Relaxed structures: P3121 Te(10-10) on F-43m ZnTe(110)

1 cell of Te(10-10) on 1 of ZnTe(110), with [1-210] along [1-10]; the film is strained by +2.3% and −3.7% in the plane and −0.1% along its normal. The learned potential PET-MAD placed the film on the substrate, for up to three pairs of terminations. DFT then relaxed up to 6 Å on each side of the interface, with the rest of the substrate held and the rest of the film rigid, and the same atoms of each slab alone.

The strained slab of P3121 Te(10-10) alone (Te18), relaxed in r2SCAN+rVV10:
18
Lattice="4.303 0 0 0 6.0853 0 0 0 34.56" pbc="T T F"
Te 1.017 1.126 6.608
Te 3.62 3.175 7.54
Te 1.063 5.215 8.581
Te 3.219 1.259 10.472
Te 1.494 3.316 11.489
Te 3.243 5.34 12.491
Te 1.086 1.288 14.33
Te 3.646 3.316 15.353
Te 1.092 5.34 16.355
Te 3.238 1.288 18.194
Te 1.494 3.316 19.216
Te 3.243 5.34 20.218
Te 1.086 1.288 22.057
Te 3.646 3.316 23.08
Te 1.063 5.374 24.074
Te 3.2 1.442 26.002
Te 1.473 3.474 27.094
Te 3.162 5.52 27.999
